Relaxed point defects in Sr2ScO3F (P4/nmm)

Each is one defect in a periodic cell, named by the atoms that it adds and removes. Nearby atoms may have rearranged, and its site needn't be the most stable one. Unless it was free, the lattice is the bulk crystal's, which may come from another functional.

One interstitial O atom (F16O49Sc16Sr32, charge -2), relaxed in r2SCAN:
113
Lattice="8.0889 8.0889 0 -8.0889 8.0889 0 0 0 12.8762" pbc="T T T"
O -1.149 2.636 0.999
O -5.044 6.797 1.044
O 3.014 6.819 1.018
O 3.051 11.504 1.009
O 3.069 3.255 1.052
O 7.019 7.292 1.056
O -1.086 7.404 1.062
O -1.09 10.854 1.054
Sr 0.975 1.022 1.32
Sr 1.115 4.988 1.341
Sr 4.935 4.976 1.347
Sr -3.081 5.086 1.299
Sr 5.055 9.031 1.302
Sr 0.893 9.096 1.33
Sr -3.096 9.175 1.325
Sr 1.008 13.167 1.317
Sc -1.075 2.968 2.96
O -1.051 5.036 3.03
Sc 2.987 7.068 3.012
O 3.008 9.127 3.044
Sc -1.034 11.072 3.046
Sc 3.021 11.179 2.972
O 0.926 3.012 3.067
Sc -5.072 7.036 3.05
Sc -1.046 7.112 3.057
Sc 7.032 7.086 3.062
O -5.084 9.067 3.064
Sc 2.973 3.035 3.211
O 1.008 11.131 3.166
O -1.055 13.118 3.206
O 0.975 7.098 3.342
O -3.052 11.123 3.345
O 0.98 15.146 3.272
O 2.993 5.089 3.449
O -3.06 7.066 3.422
O 5.008 7.087 3.375
O 5.018 11.118 3.378
O -1.056 9.099 3.64
O 7.024 9.084 3.596
O 3.028 13.136 3.623
Sr 0.95 4.93 4.872
Sr -2.921 5.036 4.86
Sr -7.033 9.134 4.886
Sr 4.904 9.099 4.854
Sr 1.075 9.158 4.878
Sr -3.047 13.099 4.917
Sr 0.938 13.166 4.875
Sr -3.248 9.177 4.95
O 2.625 2.876 5.352
F -1.011 3.356 5.538
F -5.211 7.419 5.538
F 2.987 7.481 5.528
F -0.972 6.569 5.564
F 3.008 10.73 5.576
F -0.289 11.202 5.625
F -0.987 14.77 5.553
F -2.871 11.14 6.421
F 0.486 0.934 7.299
F -3.411 5.045 7.301
F 1.291 5.232 7.327
F 4.793 5.563 7.327
F -2.874 8.553 7.321
F 0.718 8.907 7.35
F 5.351 9.073 7.304
F 1.446 13.181 7.316
Sr 3.066 3.141 7.776
Sr -1.026 10.995 7.94
Sr -1.051 2.902 7.973
Sr -5.01 6.979 7.964
Sr -0.998 7.091 7.98
Sr 2.961 7.055 7.98
Sr 6.973 7.148 7.971
Sr 3.011 11.234 7.989
O -5.078 9.094 9.187
O -1.032 13.132 9.232
O -1.03 5.018 9.256
O 3 9.116 9.28
O 0.995 3.018 9.381
O -3.053 11.116 9.44
O 1.001 11.125 9.469
O 5.024 11.116 9.476
O 0.988 15.161 9.486
O -3.044 7.046 9.649
O 0.979 7.067 9.634
O 5.028 7.095 9.646
O 3.017 5.062 9.681
O -1.043 9.099 9.692
Sc 0.975 5.016 9.785
Sc -7.057 9.099 9.759
Sc -3.103 9.094 9.774
Sc 1.003 9.106 9.811
O 7.044 9.106 9.795
Sc -3.032 13.135 9.779
Sc 0.95 13.149 9.8
O 3.018 13.134 9.818
Sc -3.006 5.034 9.862
Sc 4.986 9.107 9.854
Sr -1.001 3.049 11.535
Sr -1.018 7.026 11.538
Sr 2.996 7.112 11.508
Sr -5.073 7.157 11.52
Sr -5.064 11.104 11.525
Sr -1.076 11.15 11.531
Sr 2.979 11.073 11.537
Sr -1.059 15.088 11.529
O -2.673 5.01 11.82
O 0.767 4.95 11.789
O -6.791 9.124 11.758
O 4.673 9.127 11.815
O -3.346 9.151 11.766
O 1.215 9.151 11.807
O -2.806 13.079 11.779
O 0.655 13.131 11.788

One interstitial O atom (F16O49Sc16Sr32, charge -1, atomic moments summing to 0.8 μB), loosely relaxed in r2SCAN:
113
Lattice="8.0889 8.0889 0 -8.0889 8.0889 0 0 0 12.8762" pbc="T T T"
O -5.038 6.777 1.028
O 3.011 6.826 1.019
O 7.019 7.327 1.044
O -1.051 7.352 1.049
O -1.082 10.828 1.045
O 3.073 11.468 1.018
O -0.968 2.707 1.082
O 2.959 3.276 1.066
Sr 0.979 0.982 1.304
Sr 1.062 5.043 1.314
Sr 4.952 5.022 1.325
Sr -3.057 5.07 1.303
Sr -3.028 9.098 1.311
Sr 0.92 9.101 1.313
Sr 5.09 9.086 1.313
Sr 1.027 13.135 1.299
Sc -5.058 7.022 3.019
Sc -1.027 7.108 3.047
Sc 3.006 7.062 3.011
Sc 7.037 7.084 3.036
Sc -1.03 11.071 3.031
Sc 3.03 11.172 2.982
Sc -1.028 2.974 3.066
Sc 3.012 3.044 3.097
O -0.992 5.036 3.074
O -5.067 9.066 3.055
O 3.028 9.122 3.056
O -1.058 13.121 3.141
O 1.011 11.126 3.181
O 0.992 7.107 3.34
O -3.055 11.109 3.346
O 5.051 11.119 3.349
O 0.99 15.131 3.264
O 0.988 2.986 3.426
O -3.044 7.05 3.37
O 5.023 7.082 3.376
O 3.013 5.077 3.474
O -1.051 9.091 3.602
O 7.041 9.071 3.615
O 3.038 13.132 3.607
Sr 0.948 5.038 4.9
Sr -2.936 5.052 4.871
Sr -7.045 9.003 4.901
Sr -3.19 9.119 4.917
Sr 4.903 9.092 4.86
Sr 1.063 9.164 4.872
Sr -2.994 13.1 4.911
Sr 0.946 13.136 4.859
O 2.55 2.888 5.353
F -0.999 6.653 5.539
F -5.149 7.396 5.518
F 2.957 7.477 5.532
F 2.993 10.757 5.546
F -0.509 11.271 5.521
F -0.934 14.783 5.531
F -1.07 3.402 5.556
F -3.106 11.106 6.397
F 0.53 0.951 7.316
F -3.405 5.069 7.309
F 1.315 5.184 7.345
F 4.825 5.561 7.321
F -2.873 8.569 7.319
F 0.653 8.969 7.323
F 5.349 9.056 7.306
F 1.441 13.181 7.291
Sr 3.017 3.145 7.89
Sr -1.103 11.002 7.902
Sr -1.041 2.91 7.978
Sr -5.012 6.985 7.964
Sr 2.984 7.049 7.983
Sr -1.021 7.105 7.98
Sr 6.978 7.142 7.968
Sr 3.009 11.232 7.98
O -5.088 9.096 9.214
O -1.046 13.127 9.229
O -1.031 5.031 9.255
O 2.997 9.119 9.285
O -3.081 11.115 9.448
O 0.971 11.123 9.42
O 5.031 11.114 9.45
O 0.986 3.018 9.454
O 0.984 15.151 9.482
O 0.977 7.078 9.595
O 3.012 5.051 9.692
O -3.057 7.045 9.66
O 5.02 7.094 9.658
O -1.061 9.102 9.693
Sc 0.96 5.035 9.796
Sc -7.067 9.083 9.775
Sc -3.113 9.09 9.795
Sc 0.993 9.12 9.794
Sc 4.989 9.115 9.848
O 7.044 9.096 9.78
Sc -3.029 13.138 9.799
Sc 0.941 13.134 9.783
O 3.014 13.123 9.796
Sc -3.008 5.024 9.851
Sr -1.028 7.016 11.523
Sr -5.078 7.127 11.513
Sr 2.997 7.139 11.508
Sr -5.087 11.088 11.533
Sr -1.062 11.142 11.524
Sr 2.989 11.086 11.535
Sr -1.052 15.093 11.524
Sr -0.988 3.041 11.557
O -2.694 4.971 11.815
O 0.746 5.003 11.791
O -6.816 9.085 11.773
O -3.352 9.155 11.783
O 1.212 9.163 11.789
O 4.724 9.172 11.821
O -2.802 13.069 11.791
O 0.674 13.119 11.775

One interstitial Sr atom (F16O48Sc16Sr33, charge +2), relaxed in r2SCAN:
113
Lattice="8.0889 8.0889 0 -8.0889 8.0889 0 0 0 12.8762" pbc="T T T"
Sr -5.09 9.103 0.172
O 3.107 3.388 0.932
O -5.184 6.733 0.926
O 2.871 6.944 1.135
O 6.926 7.228 1.134
O -0.907 10.943 1.123
O 3.195 11.22 1.124
O -1.348 2.917 1.205
O -0.735 7.184 1.202
Sr -3.067 4.988 1.327
Sr 1.001 5.122 1.332
Sr 4.996 5.166 1.331
Sr 1.032 13.031 1.339
Sr 1.094 9.112 1.367
Sr 4.927 9.069 1.355
Sr 0.397 1.059 1.555
Sr -2.482 9.044 1.554
O -5.088 9.099 2.64
Sc 3.039 3.038 2.916
Sc -5.109 7.07 2.91
Sc -0.975 11.126 3.139
O 0.982 2.983 3.197
Sc -1.128 3.051 3.235
Sc 2.978 7.03 3.163
O -3.055 7.132 3.201
Sc -0.945 7.05 3.232
Sc 7.005 7.053 3.154
O 3.023 9.093 3.249
Sc 3.056 11.152 3.15
O 1.035 11.155 3.337
O -1.025 13.134 3.279
O 4.996 7.013 3.387
O -7.111 7.14 3.399
O -3.04 11.036 3.385
O 3.034 4.996 3.525
O -5.09 5.101 3.476
O -1.045 5.05 3.463
O -0.957 9.095 3.561
O 6.983 9.091 3.552
O 1.014 7.01 3.714
O 5.007 11.168 3.759
Sr 1.032 4.864 4.922
Sr -3.116 5.242 4.926
Sr -7.045 9.118 4.916
Sr -3.103 9.063 4.919
Sr 1.094 9.162 4.947
Sr -2.988 13.079 4.905
Sr 0.955 13.154 4.906
Sr 4.95 9.013 4.952
F -4.984 7.459 5.488
F -5.155 10.701 5.483
F -0.565 2.994 5.6
F -1.481 7.086 5.595
F 3.163 7.35 5.597
F 2.743 10.984 5.589
F -0.946 11.362 5.557
F -1.117 14.942 5.563
F 1.442 4.993 7.324
F -3.476 5.09 7.338
F 0.668 8.933 7.334
F 5.231 9.394 7.333
F -3.242 12.718 7.342
F 1.177 13.557 7.344
F -7.065 8.908 7.416
F -3.061 9.265 7.419
Sr -0.966 2.851 8.008
Sr 2.93 7.025 7.983
Sr -5.11 7.107 8.029
Sr -1.112 7.263 8.008
Sr -1.176 11.044 8.019
Sr -5.041 11.076 8.022
Sr 3.113 11.151 7.986
Sr -0.844 15.203 8.019
O -1.03 5.051 9.077
O 5.077 7.077 9.2
O 0.977 11.105 9.251
O 3.015 9.083 9.38
O -1.022 13.127 9.385
O 1.023 3.02 9.511
O -3.084 7.087 9.513
O 0.908 7.104 9.541
O -2.968 2.998 9.608
O 2.989 5.161 9.642
O 3.047 13.037 9.637
Sc -2.96 5.021 9.708
Sc 0.902 5.086 9.705
O 7.091 9.033 9.655
O -1.063 9.154 9.708
Sc 5.067 5.121 9.763
O -7.033 7.049 9.787
Sc 5.037 9.047 9.765
Sc 0.994 9.132 9.779
O -3.122 11.137 9.77
Sc 0.974 13.063 9.787
O -5.08 9.095 9.85
Sc 1.002 1.015 10.035
Sc -3.072 9.089 10.041
Sr 2.933 3.517 11.38
Sr -4.978 6.598 11.383
Sr 2.988 7.164 11.544
Sr 3.035 11.014 11.535
Sr -1.074 3.056 11.61
Sr -0.997 7.056 11.612
Sr 6.97 7.084 11.583
Sr -0.96 11.12 11.577
O 0.763 5.014 11.744
O -2.819 5.112 11.749
O 5.101 5.31 11.772
O 4.872 8.915 11.778
O 1.188 9.213 11.792
O 0.947 12.857 11.788
O 0.851 1.241 12.027
O -2.95 8.86 12.033

One interstitial Sc atom (F16O48Sc17Sr32, charge +3), relaxed in r2SCAN:
113
Lattice="8.0889 8.0889 0 -8.0889 8.0889 0 0 0 12.8762" pbc="T T T"
Sc -5.056 9.098 0.417
O 3.035 3.133 0.894
O -5.058 6.974 0.895
O -1.246 2.864 1.124
O 3.028 6.844 1.101
O -0.776 7.243 1.124
O 6.848 7.245 1.122
O -0.782 10.953 1.122
O 3.036 11.354 1.101
Sr -3.053 4.988 1.321
Sr 1.029 5.12 1.321
Sr 5.035 5.123 1.322
Sr 1.111 9.1 1.332
Sr 4.953 9.098 1.332
Sr 1.03 13.077 1.321
Sr 0.405 1.012 1.514
Sr -2.427 9.097 1.515
O -5.054 9.098 2.507
Sc -5.056 7.104 2.934
Sc -5.055 11.092 2.932
Sc 3.033 7.021 3.116
O 3.033 9.098 3.129
Sc 3.033 11.175 3.115
Sc -1.099 3.042 3.158
Sc -0.923 7.068 3.159
Sc 6.99 7.068 3.157
Sc -0.923 11.13 3.156
O 0.994 2.927 3.261
O -1.011 5.055 3.267
O -7.095 7.182 3.266
O -3.017 7.18 3.261
O -3.017 11.016 3.264
O -1.011 13.143 3.262
O 3.033 4.969 3.472
O -5.056 5.138 3.473
O 5.015 7.005 3.549
O -0.906 9.099 3.54
O 6.973 9.099 3.54
O 1.051 11.193 3.55
O -3.074 3.103 3.553
O 1.051 7.004 3.556
Sr 0.973 1.011 4.935
Sr 0.986 4.926 4.888
Sr -3.009 5.181 4.887
Sr -2.994 9.096 4.934
Sr 1.147 9.1 4.949
Sr 4.918 9.098 4.948
Sr -3.005 13.018 4.887
Sr 0.982 13.267 4.887
F -5.053 7.538 5.414
F -5.058 10.66 5.413
F -0.795 3.199 5.552
F -1.231 6.912 5.552
F 3.036 7.439 5.597
F 3.032 10.759 5.596
F -1.222 11.291 5.552
F -0.803 14.995 5.552
F 1.39 4.918 7.32
F 4.684 4.92 7.321
F -3.412 5.19 7.321
F 0.502 9.102 7.341
F 5.565 9.095 7.34
F 1.383 13.277 7.321
F 0.78 1.006 7.385
F -2.803 9.101 7.385
Sr -0.921 2.882 8.017
Sr 3.037 3.042 7.956
Sr 3.032 6.985 7.989
Sr -5.059 7.067 7.955
Sr -1.103 7.227 8.017
Sr 7.17 7.223 8.018
Sr -1.105 10.973 8.018
Sr 3.033 11.212 7.989
O -1.012 5.054 9.219
O -1.012 13.142 9.224
O 3.033 9.099 9.27
O -2.981 3.014 9.449
O 0.957 7.093 9.448
O 5.109 7.093 9.448
O -5.056 9.098 9.355
O 0.957 11.103 9.448
O 1.066 3.02 9.602
O -7.023 7.087 9.609
O -3.09 7.087 9.602
O -3.088 11.109 9.61
Sc -2.985 5.026 9.732
Sc 0.962 5.082 9.732
O 3.033 5.145 9.683
Sc 0.962 13.114 9.735
O 3.033 13.052 9.684
Sc -2.986 13.171 9.736
Sc 1.024 9.098 9.81
Sc 5.042 9.098 9.811
O -0.948 1.01 9.916
O -1.076 9.097 9.917
Sc -6.987 9.099 9.991
Sc -3.125 9.098 9.991
Sr 3.028 3.395 11.372
Sr -5.052 6.714 11.374
Sr -1.072 3.132 11.547
Sr -0.95 6.976 11.547
Sr 3.036 7.166 11.531
Sr 3.031 11.028 11.531
Sr -0.947 11.221 11.546
Sr -1.074 15.065 11.547
O -2.806 5.032 11.761
O 0.783 5.076 11.76
O 1.327 9.094 11.793
O 4.739 9.101 11.793
O 0.786 13.12 11.762
O -2.807 13.165 11.763
O -6.62 9.102 12.051
O -3.492 9.096 12.052

F in place of one Sr atom (F17O48Sc16Sr31, charge -1), relaxed in r2SCAN:
112
Lattice="8.0889 8.0889 0 -8.0889 8.0889 0 0 0 12.8762" pbc="T T T"
O 2.907 3.669 1.038
O -0.873 3.384 1.055
O -4.856 6.532 1.069
O 6.66 7.016 1.074
O -1.235 7.086 1.076
O 3.269 7.123 1.128
O -0.821 10.98 1.058
O 2.744 11.139 1.094
Sr -2.917 4.96 1.266
Sr 5.007 5.106 1.295
Sr 0.934 5.181 1.266
Sr -2.904 9.041 1.336
Sr 1.006 13.103 1.286
Sr 5.064 9.04 1.352
Sr 1.044 9.12 1.359
F -6.188 9.134 1.759
O -5.124 9.075 2.803
Sc 2.925 3.185 2.915
Sc -0.904 3.009 2.982
Sc -5.074 6.882 2.976
Sc 7.06 7.098 3.008
Sc -1.024 11.09 3.039
O -3.018 3.036 3.104
Sc -1.064 7.067 3.083
Sc 3.079 7.087 3.125
Sc 3.008 11.122 3.085
O 0.999 7.089 3.152
O -3.124 10.977 3.152
O -1.09 13.107 3.32
O 1.011 15.026 3.311
O -1.023 5.061 3.446
O -1.026 9.082 3.418
O 3.029 9.11 3.409
O 7.025 9.101 3.411
O -3.106 7.162 3.507
O 3.041 5.081 3.563
O 0.976 11.102 3.556
O 1.041 3.068 3.695
O 5.065 7.075 3.665
O 3.018 13.092 3.66
Sr -7.12 8.994 4.817
Sr -2.99 4.913 4.898
Sr 0.978 5.176 4.923
Sr 0.996 9.017 4.901
Sr 5.075 9.209 4.908
Sr -3.029 13.006 4.898
Sr 0.881 13.153 4.901
Sr -3.005 9.144 4.976
F -5.122 7.62 5.527
F -1.42 3.031 5.617
F -0.746 7.125 5.562
F 2.581 7.141 5.622
F -4.641 10.943 5.59
F 3.403 11.034 5.614
F -1.333 11.13 5.573
F -0.646 15.133 5.624
F 0.957 1.461 7.236
F 1.035 4.739 7.339
F 4.978 5.402 7.311
F -3.029 5.493 7.279
F 5.008 8.692 7.322
F 0.942 9.442 7.349
F 1.025 12.683 7.307
F -2.837 8.818 7.382
Sr -0.906 3.044 7.996
Sr 2.942 3.057 7.987
Sr -4.925 7.071 7.972
Sr -1.104 7.106 8.023
Sr 3.127 7.09 8.022
Sr 6.926 7.068 8.006
Sr -0.936 11.061 8.037
Sr 2.904 11.089 8.02
O 1.01 15.145 9.137
O 5.043 11.115 9.204
O 1.004 7.099 9.259
O -5.05 9.088 9.347
O -3.04 11.11 9.306
O -1.021 13.116 9.436
O -1.016 5.074 9.455
O 3.033 5.077 9.531
O 7.072 9.101 9.46
O 3.024 13.122 9.51
O 3.033 9.104 9.56
O 1.021 3.044 9.739
Sc -7.067 9.055 9.718
O -1.028 9.092 9.676
Sc -3.033 5.002 9.818
Sc 1.006 5.098 9.788
O -3.05 7.069 9.782
O 5.057 7.084 9.805
Sc 5.069 9.146 9.834
O 0.998 11.115 9.828
Sc -3.034 13.106 9.846
Sc 0.994 13.193 9.806
Sc -3.083 9.123 9.859
Sc 1.014 9.057 9.899
Sr -0.977 7.042 11.526
Sr -1.094 11.142 11.535
Sr -0.937 2.975 11.6
Sr 2.965 3.008 11.634
Sr 3.002 7.047 11.573
Sr 7.173 7.196 11.628
Sr 3.119 11.13 11.563
Sr -5.183 7.144 11.654
O -7.045 8.841 11.66
O -2.967 4.691 11.766
O 0.967 5.36 11.762
O 5.118 9.394 11.825
O -3.001 12.838 11.802
O 0.925 13.464 11.79
O 1.058 8.747 11.862
O -3.225 9.321 11.857

F in place of one Sr atom (F17O48Sc16Sr31, charge -3), relaxed in r2SCAN:
112
Lattice="8.0889 8.0889 0 -8.0889 8.0889 0 0 0 12.8762" pbc="T T T"
O -1.619 3.104 0.937
O -4.462 11.005 0.947
O -1.096 14.604 1.048
O -1.075 6.991 1.07
O -4.615 7.091 1.062
O 2.915 7.369 1.065
O 2.925 10.846 1.086
O -0.907 11.283 1.106
Sr -3.044 5.033 1.326
Sr 0.992 5.446 1.285
Sr -3.016 9.104 1.321
Sr 0.95 9.167 1.349
Sr 5.039 9.183 1.325
Sr -3.056 13.012 1.326
F 0.994 3.062 1.35
Sr 0.985 13.092 1.351
Sc -0.798 2.949 2.774
Sc 2.802 2.937 2.779
Sc -5.029 7.099 2.976
Sc -0.984 15.097 2.952
O 2.889 5.034 3.068
Sc -1.079 7.063 3.093
Sc 3.032 7.129 3.055
Sc 3.065 11.061 3.089
Sc -1.058 11.166 3.118
O -4.991 5.013 3.195
O 7.073 9.049 3.173
O -1.081 9.11 3.234
O -0.946 4.998 3.289
O 5.043 7.036 3.332
O 0.979 7.159 3.305
O 5.104 11.038 3.319
O -3.1 11.173 3.328
O 1.033 14.986 3.259
O -5.029 9.096 3.419
O 1.009 11.099 3.418
O -3.036 7.044 3.649
O 3.041 9.081 3.699
O -1.026 13.13 3.704
O 0.998 2.985 3.921
Sr -2.977 4.873 4.846
Sr 4.883 5.006 4.839
Sr -7.095 8.914 4.802
Sr 1.012 5.108 4.869
Sr 0.889 9.085 4.889
Sr 5.236 9.114 4.861
Sr -3.096 9.232 4.877
Sr 1.139 13.144 4.878
F 2.975 6.637 5.569
F -5.396 6.965 5.606
F -0.725 7.141 5.558
F 7.114 7.468 5.602
F -1.043 10.695 5.6
F 3.073 11.516 5.604
F -4.599 11.237 5.748
F -1.516 2.959 5.774
F 1.227 1.252 7.29
F 0.675 4.967 7.344
F -2.822 5.272 7.321
F -3.192 8.847 7.331
F 4.613 9.04 7.287
F 1.394 9.136 7.315
F 0.63 13.018 7.3
F -2.614 13.155 7.272
Sr -1.056 6.977 7.999
Sr -4.929 7.075 7.985
Sr 3.011 7.182 7.974
Sr -5.111 11.027 8.041
Sr 3.059 10.988 8
Sr -1.018 11.218 7.986
Sr -1.028 15.025 7.964
Sr -0.956 3.112 8.075
O 3.016 5.067 9.222
O 7.083 9.05 9.228
O -1.003 9.102 9.256
O 3.052 13.081 9.27
O 1.054 15.108 9.264
O 0.996 7.089 9.444
O 5.027 7.061 9.432
O -3.043 11.121 9.44
O 1.013 11.114 9.529
O 5.076 11.086 9.48
O -3.003 7.054 9.639
O -5.031 9.058 9.627
O 1.025 3.015 9.669
Sc -7.083 9.015 9.718
O -1.006 5.06 9.761
Sc 1.044 5.072 9.842
Sc 5.003 5.052 9.799
Sc -2.997 9.097 9.794
Sc 0.971 9.096 9.837
O 3.039 9.095 9.824
Sc 5.124 9.067 9.829
O -1.012 13.136 9.778
Sc 1.06 13.142 9.79
Sc -3.057 5.014 9.889
Sr -1.071 7.154 11.534
Sr 2.974 3.036 11.633
Sr -5.1 7.108 11.638
Sr 3.104 7.058 11.554
Sr -1.052 11.085 11.562
Sr 3.025 11.198 11.565
Sr -0.925 15.142 11.633
Sr -0.775 2.727 11.719
O -7.249 8.843 11.657
O -3.427 5.031 11.809
O 4.751 5.071 11.76
O 1.321 5.185 11.802
O 5.385 8.938 11.796
O -2.748 9.14 11.763
O 0.668 9.103 11.807
O 1.265 13.204 11.79

F in place of one Sr atom (F17O48Sc16Sr31, charge -2, atomic moments summing to 0.8 μB), loosely relaxed in r2SCAN:
112
Lattice="8.0889 8.0889 0 -8.0889 8.0889 0 0 0 12.8762" pbc="T T T"
F -5.13 9.739 0.819
O -0.968 3.347 1.08
O 2.827 4.108 1.09
O -4.612 6.836 1.14
O 6.613 7.035 1.063
O 3.243 7.334 1.065
O -0.621 11.084 1.06
O 2.79 11.094 1.088
O -1.246 6.978 1.155
Sr -3.004 4.954 1.319
Sr 0.706 5.22 1.317
Sr 1.061 9.12 1.343
Sr 5.078 9.083 1.322
Sr 5.068 5.117 1.354
Sr -2.939 8.879 1.363
Sr 1.065 13.088 1.363
Sc -5.193 10.926 2.726
Sc -0.937 2.981 3.016
Sc 3.064 7.087 3.027
Sc 7.053 7.089 2.99
O -3.1 11.033 2.966
Sc -0.998 11.093 3.015
Sc -5.042 7.049 3.057
Sc 3.002 11.101 3.099
O 3.043 4.97 3.232
Sc -1.077 7.036 3.193
O 1.007 7.057 3.161
O 5.053 11.083 3.159
O 0.994 15.025 3.179
O -1.073 13.106 3.33
O -1.026 9.076 3.401
O 7.001 9.073 3.426
O -0.995 5.012 3.516
O -5.029 9.047 3.535
O 3.008 9.077 3.456
O 3.023 13.1 3.459
O 1.05 3.008 3.575
O 5.025 7.035 3.607
O 0.987 11.091 3.609
O -3.046 7.054 3.724
Sr -7.1 8.938 4.808
Sr -3.071 12.992 4.833
Sr -3.052 4.885 4.907
Sr 1.081 5.075 4.864
Sr 1.004 8.979 4.901
Sr -3.079 9.248 4.901
Sr 5.055 9.158 4.901
Sr 0.959 13.225 4.892
F -1.427 2.972 5.615
F 2.664 6.966 5.572
F -0.579 7.083 5.586
F -1.431 11.141 5.572
F 3.392 11.064 5.607
F -0.692 15.111 5.59
F -5.544 7.006 5.679
F -4.607 11.22 5.691
F 1.092 1.45 7.273
F 1.054 4.694 7.31
F 5.031 5.4 7.304
F -3.04 5.47 7.293
F 4.941 8.619 7.308
F -3.084 8.724 7.333
F 0.996 9.51 7.322
F 0.951 12.675 7.304
Sr -0.92 3.073 7.981
Sr 3.127 7.027 8.017
Sr 6.928 7.006 7.992
Sr -1.151 7.089 7.992
Sr -0.922 11.134 8.024
Sr 2.882 11.117 8.019
Sr 2.929 3.042 8.056
Sr -4.944 7.077 8.056
O 0.997 7.087 9.226
O 5.023 11.115 9.213
O 0.986 15.153 9.188
O 7.029 9.091 9.29
O -3.036 11.112 9.288
O -1.039 5.079 9.442
O -1.018 9.106 9.472
O 3.016 9.085 9.549
O 3.015 13.113 9.479
O 3.018 5.054 9.586
O -5.076 9.115 9.635
O -1.011 13.122 9.553
Sc 0.944 0.985 9.721
O 0.971 3.058 9.747
Sc -3.053 5.011 9.848
Sc 0.965 5.105 9.814
O -3.024 7.074 9.778
O 5.04 7.055 9.819
Sc 0.99 9.057 9.846
Sc 5.057 9.129 9.783
Sc -3.043 9.123 9.861
O 1.008 11.131 9.878
Sc -3.036 13.081 9.894
Sc 1.019 13.225 9.902
Sr 3.148 11.112 11.548
Sr -0.964 2.944 11.618
Sr -1.051 7.079 11.563
Sr 2.935 7.056 11.564
Sr 7.092 7.161 11.621
Sr -1.06 11.087 11.573
O 0.75 0.8 11.65
Sr 3.009 3.036 11.675
O -2.989 4.65 11.787
O 0.904 5.389 11.78
Sr -5.337 7.424 11.842
O 0.951 8.739 11.82
O -2.875 9.303 11.838
O 5.138 9.387 11.775
O -3.034 12.741 11.844
O 1.022 13.592 11.866

F in place of one Sc atom (F17O48Sc15Sr32, charge -2), loosely relaxed in r2SCAN:
112
Lattice="8.0889 8.0889 0 -8.0889 8.0889 0 0 0 12.8762" pbc="T T T"
O -1.095 3.219 1.142
O -1.07 6.744 1.101
O -5.018 7.348 1.089
O 3.16 7.431 1.118
O -5.011 10.849 1.086
O 3.162 10.775 1.118
O -1.069 11.455 1.101
O -1.087 14.986 1.142
Sr 5.179 9.102 1.241
Sr -3.009 5.025 1.314
Sr 5.085 5.088 1.317
Sr 0.913 5.013 1.402
Sr -3.112 9.099 1.364
Sr 1.106 9.101 1.419
Sr 0.916 13.189 1.403
Sr -7.051 9.099 1.488
O 3.047 5.076 3.094
Sc -5.046 7.1 3.056
Sc -1.035 7.055 3.074
Sc 3.065 7.139 3.103
O -1.018 9.1 3.109
Sc -5.045 11.101 3.052
Sc -1.036 11.144 3.075
Sc 3.067 11.062 3.105
O 3.049 13.124 3.097
Sc -1.03 3.074 3.151
Sc -1.029 15.128 3.152
O 1.019 3.053 3.315
O 1.015 7.09 3.333
O 7.056 9.101 3.273
O 1.016 11.109 3.33
O 1.02 15.147 3.326
O -3.044 7.104 3.468
O 5.056 7.087 3.548
O -3.044 11.097 3.471
O -1.024 5.078 3.592
O -5.076 9.101 3.594
O 5.057 11.112 3.557
O -1.021 13.122 3.591
O 3.023 9.1 3.743
Sr 0.927 1.012 4.915
Sr 4.937 5.025 4.923
Sr -3.15 5.085 4.923
Sr 1.089 5.054 4.896
Sr 0.885 9.099 4.919
Sr 1.092 13.141 4.896
Sr -3.018 9.099 4.988
Sr 5.165 9.097 5.014
F -0.756 2.98 5.505
F -0.773 15.22 5.503
F 2.993 3.546 5.644
F -5.087 6.563 5.645
F 2.978 6.679 5.588
F -0.981 7.453 5.573
F -0.979 10.748 5.569
F 2.974 11.518 5.588
F -5.647 9.099 6.703
F -2.6 5.186 7.292
F 0.694 5.316 7.32
F 4.207 9.101 7.302
F 0.697 12.884 7.32
F -2.603 13.002 7.293
F -0.087 1.009 7.41
F -2.885 9.118 7.449
F 1.224 9.093 7.386
O 6.458 9.1 7.475
Sr -0.922 3.397 7.942
Sr -0.927 14.802 7.94
Sr 2.908 7.115 8.002
Sr 2.908 11.083 8.003
Sr -1.045 7.109 8.062
Sr -5.144 7.241 8.149
Sr -5.137 10.959 8.149
Sr -1.049 11.089 8.063
O -2.901 2.997 9.349
O 3.032 5.108 9.35
O 5.187 7.115 9.344
O 3.031 13.092 9.349
O 0.893 3.123 9.51
O -0.981 9.097 9.513
O 0.885 15.078 9.512
O -3.052 7.063 9.597
O 1.038 7.116 9.617
O -3.053 11.137 9.617
O 1.036 11.084 9.614
Sc 5.003 9.1 9.704
O -1.018 5.172 9.786
O -4.996 9.099 9.755
O -1.019 13.027 9.782
Sc -3.069 5.048 9.882
Sc 1.027 5.075 9.905
Sc 5.021 5.065 9.885
Sc -3.027 9.098 9.912
Sc 1.024 13.125 9.904
Sc 0.977 9.1 9.997
O 3.067 9.101 9.957
Sr 2.661 2.75 11.507
Sr -5.429 7.36 11.51
Sr -0.853 2.926 11.557
Sr 3.015 6.976 11.62
Sr -1.078 7.134 11.594
O 5.579 9.1 11.62
Sr -1.078 11.065 11.594
Sr 3.011 11.227 11.619
Sr -0.86 15.273 11.557
O -3.221 4.824 11.837
O 4.878 5.299 11.839
O 1.246 5.021 11.899
O -2.773 9.093 11.899
O 1.24 13.182 11.899
O 0.718 9.102 11.962
O 0.828 1.013 12.07
